Computed properties of ZrTiPSe2 (P2/m)

ZrTiPSe2 was built from Ti2PSe2 (R-3m; itself a constructed crystal) by replacing 50% of the Ti by Zr in an ordered pattern.

Method
Structure relaxed by r2SCAN+D3(BJ) in our DFT code. Relaxed separately: the hybrid HSE06+D3(BJ) (our DFT code) and rVV10 (our DFT code).

Computing times, on virtual CPUs of a shared AMD EPYC server
Method | k-points | One run
r2SCAN+D3(BJ) (our DFT code) | 8×5×3 | 54 s on 1 CPU
r2SCAN+D3(BJ) (VASP) | 8×5×3 | not given
rVV10 (our DFT code) | 8×5×3 | 41 s on 1 CPU
r2SCAN (VASP) | 8×5×3 | not given
HSE12s (our DFT code) | 8×5×3 | 61 s on 4 CPUs
HSE06+D3(BJ) (our DFT code) | 8×5×3 | 55 s on 4 CPUs
PBEsol+DMFT (w2dynamics) | 10×6×4 | not given
One run is the wall time to compute the 10-atom cell from scratch, at fixed geometry with those k-points, plus any analysis of its bands, orbitals and charges, which differs between methods. DMFT's k-points and times are for primitive cells, which can have fewer atoms, and one run covers its bands and all the iterations of its loop.

The formation energy's elemental references include orthorhombic P. HSE06+D3(BJ) (our DFT code): In tests on layered crystals, this functional made a layer's own lattice about 1% too small, and put the layers about 3% too close. HSE06+D3(BJ) tends to make a metal's bands too wide and its moments too large, so a GGA is often nearer to measurement. The density of states is a broadened average over interpolated bands, and can be 20% or more from the value at the Fermi level itself.

Properties
Property | r2SCAN+D3(BJ) | HSE06+D3(BJ) | rVV10
Formation energy (eV/atom) | −1.416 | −1.413 | −1.186
Volume per atom (Å³) | 20.67 | 19.29 | 21.33
Bulk modulus (GPa) | n/a | 67 | 52
Density of states within 0.4 eV of E_F (states/eV per atom) | 0.37 | 0.29 | 0.42

It has no band gap in r2SCAN+D3(BJ), and the states at the Fermi level are mainly Ti d and Zr d. It has none in HSE12s or HSE06+D3(BJ) either. Dynamical mean-field theory (PBEsol+DMFT in w2dynamics; U = 3.7 eV and J = 0.57 eV on Ti d; a static U of 2 eV on P p and 3 eV on Se p) describes the paramagnet at 600 K. Such results depend on U and J, and some true Mott insulators stay metals. The paramagnet is a Fermi liquid. It has a mass enhancement of 1.1 and no large unscreened d moment.

Stability
At 0 K, r2SCAN+D3(BJ) finds no imaginary vibration at the zone centre. Its r2SCAN+D3(BJ) energy of mixing from Ti2PSe2 and Zr2PSe2 in the R-3m structure is +29 meV/atom.

Structure
The crystal is monoclinic (P2/m). Its primitive cell in extended XYZ format, in Å:
10
Lattice="1.8153 3.1442 0 5.4493 -3.1462 -0.0026 1.8196 -1.0506 -9.0472" pbc="T T T"
P 0 0 0
P 3.632 -0.001 -0.001
Zr 3.634 -2.098 -7.508
Zr 3.635 -2.098 -1.541
Ti 7.265 -2.098 -7.649
Ti 1.819 1.046 -1.401
Se 5.543 -1.104 -3.096
Se 1.719 -0.992 -2.986
Se 3.541 0.051 -5.953
Se 5.55 -3.204 -6.064